Relaxed structures from a DFT study of CH3CHNCH3 adsorbed on Al-terminated RuAl(100)

They can include metastable forms and reference structures, such as a clean host or a free molecule. Learned potentials proposed many of the starting structures, and made any amorphous part.

A slab (Al48C3H7NRu36), relaxed in rev-vdW-DF2 with the first 48 atoms held:
95
Lattice="10.7907 0 0 -4.1503 9.9606 0 0 0 27.5" pbc="T T F"
Al 0 0 6
Al 4.15 0.83 6
Al 8.3 1.66 6
Al 1.66 2.49 6
Al 5.81 3.32 6
Al -0.83 4.15 6
Al 3.32 4.98 6
Al 7.471 5.81 6
Al 0.83 6.64 6
Al 4.98 7.471 6
Al -1.66 8.3 6
Al 2.49 9.131 6
Ru 2.075 0.415 7.496
Ru 6.225 1.245 7.496
Ru -0.415 2.075 7.496
Ru 3.735 2.905 7.496
Ru 7.886 3.735 7.496
Ru 1.245 4.565 7.496
Ru 5.395 5.395 7.496
Ru -1.245 6.225 7.496
Ru 2.905 7.056 7.496
Ru 7.055 7.886 7.496
Ru 0.415 8.716 7.496
Ru 4.565 9.546 7.496
Al 0 0 8.993
Al 4.15 0.83 8.993
Al 8.3 1.66 8.993
Al 1.66 2.49 8.993
Al 5.81 3.32 8.993
Al -0.83 4.15 8.993
Al 3.32 4.98 8.993
Al 7.471 5.81 8.993
Al 0.83 6.64 8.993
Al 4.98 7.471 8.993
Al -1.66 8.3 8.993
Al 2.49 9.131 8.993
Ru 2.075 0.415 10.489
Ru 6.225 1.245 10.489
Ru -0.415 2.075 10.489
Ru 3.735 2.905 10.489
Ru 7.886 3.735 10.489
Ru 1.245 4.565 10.489
Ru 5.395 5.395 10.489
Ru -1.245 6.225 10.489
Ru 2.905 7.056 10.489
Ru 7.055 7.886 10.489
Ru 0.415 8.716 10.489
Ru 4.565 9.546 10.489
Al 0.008 0.013 11.979
Al 4.141 0.827 11.976
Al 8.3 1.668 11.969
Al 1.658 2.489 11.974
Al 5.809 3.333 11.975
Al -0.828 4.14 11.977
Al 3.324 4.988 11.978
Al 7.472 5.8 11.97
Al 0.843 6.645 11.977
Al 4.967 7.454 11.981
Al -1.652 8.303 11.97
Al 2.48 9.127 11.974
Ru 2.049 0.41 13.544
Ru 6.215 1.254 13.529
Ru 3.734 2.908 13.527
Ru 7.887 3.732 13.531
Ru 1.25 4.565 13.528
Ru -1.235 6.221 13.531
Ru 7.037 7.895 13.464
Ru 0.409 8.715 13.538
Ru 4.582 9.536 13.471
Ru -0.41 2.046 13.552
Ru 5.395 5.425 13.555
Ru 2.934 7.067 13.56
Al 4.128 0.824 14.794
Al 8.306 1.624 14.781
Al 1.659 2.486 14.803
Al 5.81 3.343 14.795
Al -0.828 4.129 14.794
Al 3.328 4.988 14.808
Al 7.471 5.84 14.78
Al 0.849 6.647 14.797
Al -1.707 8.294 14.784
Al 2.52 9.145 14.784
Al 5.014 7.517 15.034
Al 6.621 9.902 15.006
N 6.305 9.379 16.752
C 5.505 8.154 16.921
H 7.116 6.715 17.265
H 4.543 8.419 17.429
H 0.381 1.148 17.712
C 6.207 7.1 17.779
C 10.59 0.237 17.938
H 5.547 6.239 17.972
H 9.601 0.56 18.332
H 6.55 7.482 18.757
H -3.834 9.677 18.767

A slab (Al48C3H7NRu36), relaxed in rev-vdW-DF2 with the first 48 atoms held:
95
Lattice="10.7907 0 0 -4.1503 9.9606 0 0 0 27.5" pbc="T T F"
Al 0 0 6
Al 4.15 0.83 6
Al 8.3 1.66 6
Al 1.66 2.49 6
Al 5.81 3.32 6
Al -0.83 4.15 6
Al 3.32 4.98 6
Al 7.471 5.81 6
Al 0.83 6.64 6
Al 4.98 7.471 6
Al -1.66 8.3 6
Al 2.49 9.131 6
Ru 2.075 0.415 7.496
Ru 6.225 1.245 7.496
Ru -0.415 2.075 7.496
Ru 3.735 2.905 7.496
Ru 7.886 3.735 7.496
Ru 1.245 4.565 7.496
Ru 5.395 5.395 7.496
Ru -1.245 6.225 7.496
Ru 2.905 7.056 7.496
Ru 7.055 7.886 7.496
Ru 0.415 8.716 7.496
Ru 4.565 9.546 7.496
Al 0 0 8.993
Al 4.15 0.83 8.993
Al 8.3 1.66 8.993
Al 1.66 2.49 8.993
Al 5.81 3.32 8.993
Al -0.83 4.15 8.993
Al 3.32 4.98 8.993
Al 7.471 5.81 8.993
Al 0.83 6.64 8.993
Al 4.98 7.471 8.993
Al -1.66 8.3 8.993
Al 2.49 9.131 8.993
Ru 2.075 0.415 10.489
Ru 6.225 1.245 10.489
Ru -0.415 2.075 10.489
Ru 3.735 2.905 10.489
Ru 7.886 3.735 10.489
Ru 1.245 4.565 10.489
Ru 5.395 5.395 10.489
Ru -1.245 6.225 10.489
Ru 2.905 7.056 10.489
Ru 7.055 7.886 10.489
Ru 0.415 8.716 10.489
Ru 4.565 9.546 10.489
Al 1.649 2.546 11.947
Al 4.196 0.845 11.97
Al 8.273 1.647 12.001
Al 5.81 3.305 11.988
Al -0.837 4.147 11.979
Al 3.329 4.966 11.975
Al 7.476 5.814 11.978
Al 0.831 6.64 11.963
Al 4.986 7.483 11.984
Al -1.652 8.254 11.967
Al 2.525 9.148 11.99
Al 6.578 9.948 11.973
Ru 2.053 0.43 13.308
Ru -0.416 2.046 13.544
Ru 7.88 3.734 13.54
Ru 1.246 4.584 13.51
Ru 5.399 5.39 13.528
Ru 2.921 7.053 13.525
Ru 7.083 7.918 13.54
Ru 0.422 8.728 13.479
Ru 6.171 1.227 13.62
Ru 3.734 2.856 13.585
Ru -1.24 6.233 13.56
Ru 4.607 9.555 13.613
Al 1.641 2.489 14.734
Al 8.29 1.661 14.825
Al 5.807 3.324 14.829
Al -0.817 4.137 14.787
Al 3.316 4.965 14.789
Al 7.473 5.84 14.797
Al 0.836 6.667 14.782
Al 5.017 7.47 14.806
Al 2.484 9.111 14.809
Al -1.63 8.36 14.864
Al 0.163 0.015 15.023
Al 3.916 0.693 14.966
N -1.411 9.543 16.43
C 1.324 0.016 16.788
H 1.67 2.181 17.024
H 0.316 8.676 17.294
H -3.24 9.166 17.427
C 1.305 1.301 17.606
C -0.67 9.06 17.61
H 0.281 1.548 17.928
H -1.211 8.24 18.118
H -0.494 9.86 18.349
H 1.947 1.27 18.505

A slab (Al48C3H7NRu36), relaxed in rev-vdW-DF2 with the first 48 atoms held:
95
Lattice="10.7907 0 0 -4.1503 9.9606 0 0 0 27.5" pbc="T T F"
Al 0 0 6
Al 4.15 0.83 6
Al 8.3 1.66 6
Al 1.66 2.49 6
Al 5.81 3.32 6
Al -0.83 4.15 6
Al 3.32 4.98 6
Al 7.471 5.81 6
Al 0.83 6.64 6
Al 4.98 7.471 6
Al -1.66 8.3 6
Al 2.49 9.131 6
Ru 2.075 0.415 7.496
Ru 6.225 1.245 7.496
Ru -0.415 2.075 7.496
Ru 3.735 2.905 7.496
Ru 7.886 3.735 7.496
Ru 1.245 4.565 7.496
Ru 5.395 5.395 7.496
Ru -1.245 6.225 7.496
Ru 2.905 7.056 7.496
Ru 7.055 7.886 7.496
Ru 0.415 8.716 7.496
Ru 4.565 9.546 7.496
Al 0 0 8.993
Al 4.15 0.83 8.993
Al 8.3 1.66 8.993
Al 1.66 2.49 8.993
Al 5.81 3.32 8.993
Al -0.83 4.15 8.993
Al 3.32 4.98 8.993
Al 7.471 5.81 8.993
Al 0.83 6.64 8.993
Al 4.98 7.471 8.993
Al -1.66 8.3 8.993
Al 2.49 9.131 8.993
Ru 2.075 0.415 10.489
Ru 6.225 1.245 10.489
Ru -0.415 2.075 10.489
Ru 3.735 2.905 10.489
Ru 7.886 3.735 10.489
Ru 1.245 4.565 10.489
Ru 5.395 5.395 10.489
Ru -1.245 6.225 10.489
Ru 2.905 7.056 10.489
Ru 7.055 7.886 10.489
Ru 0.415 8.716 10.489
Ru 4.565 9.546 10.489
Al 0.012 0.003 11.968
Al 4.151 0.831 11.987
Al 8.289 1.657 11.968
Al 1.664 2.488 11.969
Al 5.806 3.312 11.971
Al -0.828 4.15 11.962
Al 3.322 4.969 11.968
Al 7.47 5.812 11.963
Al 0.828 6.651 11.968
Al 4.98 7.47 11.962
Al -1.657 8.307 11.971
Al 2.486 9.134 11.969
Ru -0.422 2.077 13.524
Ru 3.737 2.886 13.549
Ru 7.889 3.739 13.516
Ru 1.241 4.576 13.521
Ru 5.396 5.399 13.525
Ru -1.247 6.223 13.525
Ru 2.909 7.045 13.523
Ru 7.055 7.883 13.524
Ru 0.413 8.732 13.541
Ru 4.573 9.544 13.516
Ru 2.094 0.421 13.553
Ru 6.206 1.237 13.562
Al 0.01 0.001 14.78
Al 8.29 1.659 14.78
Al 1.652 2.505 14.776
Al 5.817 3.33 14.78
Al -0.828 4.151 14.791
Al 3.321 4.962 14.786
Al 7.47 5.81 14.791
Al 0.825 6.659 14.787
Al 4.98 7.474 14.791
Al -1.657 8.299 14.786
Al 2.502 9.113 14.777
Al 4.149 0.83 14.975
N 4.203 0.85 17.011
H 6.235 0.916 17.049
H 2.109 0.801 17.101
C 5.327 0.874 17.665
C 2.963 0.819 17.79
H 2.885 1.705 18.442
H -1.231 9.878 18.424
C 5.462 0.864 19.149
H 6.519 0.865 19.44
H 4.976 1.746 19.602
H 0.825 9.94 19.593

A slab (Al48C3H7NRu36), relaxed in rev-vdW-DF2 with the first 48 atoms held:
95
Lattice="10.7907 0 0 -4.1503 9.9606 0 0 0 27.5" pbc="T T F"
Al 0 0 6
Al 4.15 0.83 6
Al 8.3 1.66 6
Al 1.66 2.49 6
Al 5.81 3.32 6
Al -0.83 4.15 6
Al 3.32 4.98 6
Al 7.471 5.81 6
Al 0.83 6.64 6
Al 4.98 7.471 6
Al -1.66 8.3 6
Al 2.49 9.131 6
Ru 2.075 0.415 7.496
Ru 6.225 1.245 7.496
Ru -0.415 2.075 7.496
Ru 3.735 2.905 7.496
Ru 7.886 3.735 7.496
Ru 1.245 4.565 7.496
Ru 5.395 5.395 7.496
Ru -1.245 6.225 7.496
Ru 2.905 7.056 7.496
Ru 7.055 7.886 7.496
Ru 0.415 8.716 7.496
Ru 4.565 9.546 7.496
Al 0 0 8.993
Al 4.15 0.83 8.993
Al 8.3 1.66 8.993
Al 1.66 2.49 8.993
Al 5.81 3.32 8.993
Al -0.83 4.15 8.993
Al 3.32 4.98 8.993
Al 7.471 5.81 8.993
Al 0.83 6.64 8.993
Al 4.98 7.471 8.993
Al -1.66 8.3 8.993
Al 2.49 9.131 8.993
Ru 2.075 0.415 10.489
Ru 6.225 1.245 10.489
Ru -0.415 2.075 10.489
Ru 3.735 2.905 10.489
Ru 7.886 3.735 10.489
Ru 1.245 4.565 10.489
Ru 5.395 5.395 10.489
Ru -1.245 6.225 10.489
Ru 2.905 7.056 10.489
Ru 7.055 7.886 10.489
Ru 0.415 8.716 10.489
Ru 4.565 9.546 10.489
Al 2.479 9.189 11.947
Al 4.143 0.83 11.977
Al 8.31 1.646 11.975
Al 1.665 2.494 11.979
Al 5.811 3.319 11.963
Al -0.823 4.163 11.985
Al 3.33 4.927 11.967
Al 7.506 5.827 11.99
Al 0.763 6.627 11.971
Al 5.031 7.487 11.969
Al -1.688 8.287 11.999
Al 6.639 9.946 11.988
Ru 2.885 7.065 13.295
Ru 2.071 0.413 13.539
Ru 6.226 1.265 13.509
Ru -0.412 2.069 13.531
Ru 7.902 3.733 13.526
Ru 1.28 4.601 13.545
Ru 5.4 5.405 13.478
Ru 0.414 8.691 13.536
Ru 3.741 2.911 13.561
Ru -1.202 6.236 13.615
Ru 7.003 7.867 13.618
Ru 4.559 9.496 13.595
Al 2.464 9.13 14.738
Al 0 0.003 14.828
Al 4.163 0.816 14.787
Al 8.294 1.649 14.79
Al 1.662 2.519 14.796
Al 5.817 3.348 14.783
Al -0.79 4.152 14.806
Al 7.464 5.791 14.806
Al -1.669 8.302 14.824
Al 3.358 5.031 14.885
Al 4.749 7.336 14.946
Al 1 6.668 15.006
N 3.58 6.241 16.421
C 2.173 6.709 16.763
H 2.242 7.763 17.127
H 5.416 5.647 17.277
H 1.459 4.811 17.564
C 4.399 5.922 17.605
C 1.528 5.872 17.868
H 0.5 6.226 18.047
H 4.001 5.075 18.189
H 4.477 6.795 18.279
H 2.056 5.907 18.837

A slab (Al48C3H7NRu36), relaxed in rev-vdW-DF2 with the first 48 atoms held:
95
Lattice="10.7907 0 0 -4.1503 9.9606 0 0 0 27.5" pbc="T T F"
Al 0 0 6
Al 4.15 0.83 6
Al 8.3 1.66 6
Al 1.66 2.49 6
Al 5.81 3.32 6
Al -0.83 4.15 6
Al 3.32 4.98 6
Al 7.471 5.81 6
Al 0.83 6.64 6
Al 4.98 7.471 6
Al -1.66 8.3 6
Al 2.49 9.131 6
Ru 2.075 0.415 7.496
Ru 6.225 1.245 7.496
Ru -0.415 2.075 7.496
Ru 3.735 2.905 7.496
Ru 7.886 3.735 7.496
Ru 1.245 4.565 7.496
Ru 5.395 5.395 7.496
Ru -1.245 6.225 7.496
Ru 2.905 7.056 7.496
Ru 7.055 7.886 7.496
Ru 0.415 8.716 7.496
Ru 4.565 9.546 7.496
Al 0 0 8.993
Al 4.15 0.83 8.993
Al 8.3 1.66 8.993
Al 1.66 2.49 8.993
Al 5.81 3.32 8.993
Al -0.83 4.15 8.993
Al 3.32 4.98 8.993
Al 7.471 5.81 8.993
Al 0.83 6.64 8.993
Al 4.98 7.471 8.993
Al -1.66 8.3 8.993
Al 2.49 9.131 8.993
Ru 2.075 0.415 10.489
Ru 6.225 1.245 10.489
Ru -0.415 2.075 10.489
Ru 3.735 2.905 10.489
Ru 7.886 3.735 10.489
Ru 1.245 4.565 10.489
Ru 5.395 5.395 10.489
Ru -1.245 6.225 10.489
Ru 2.905 7.056 10.489
Ru 7.055 7.886 10.489
Ru 0.415 8.716 10.489
Ru 4.565 9.546 10.489
Al 0.007 0.002 11.969
Al 4.14 0.827 11.97
Al 8.31 1.673 11.979
Al 1.65 2.488 11.977
Al 5.809 3.328 11.97
Al -0.83 4.148 11.974
Al 3.319 4.994 11.977
Al 7.471 5.8 11.976
Al 0.835 6.647 11.977
Al 4.981 7.46 11.974
Al -1.648 8.304 11.975
Al 2.48 9.112 11.981
Ru 2.071 0.415 13.531
Ru 6.241 1.231 13.464
Ru 3.727 2.913 13.531
Ru 7.891 3.708 13.545
Ru 1.243 4.569 13.528
Ru 5.397 5.389 13.538
Ru -1.242 6.225 13.527
Ru 7.067 7.879 13.529
Ru 4.55 9.557 13.47
Ru -0.444 2.068 13.552
Ru 2.905 7.087 13.559
Ru 0.442 8.726 13.554
Al 4.178 0.842 14.78
Al 1.639 2.484 14.794
Al 5.822 3.274 14.785
Al -0.834 4.147 14.803
Al 3.319 5 14.797
Al 7.474 5.787 14.795
Al 0.834 6.65 14.808
Al 4.982 7.503 14.784
Al -1.639 8.309 14.795
Al 6.605 9.951 14.781
Al 8.254 1.618 15.007
Al 2.52 9.178 15.033
N 7.895 1.121 16.753
C 2.923 9.871 16.921
H 5.124 0.841 17.272
H 3.54 9.084 17.424
H 9.219 2.443 17.715
C 5.832 0.15 17.783
C 8.605 1.554 17.938
H 1.144 9.168 17.977
H 9.287 0.763 18.323
H 6.057 0.612 18.761
H 7.929 1.823 18.772
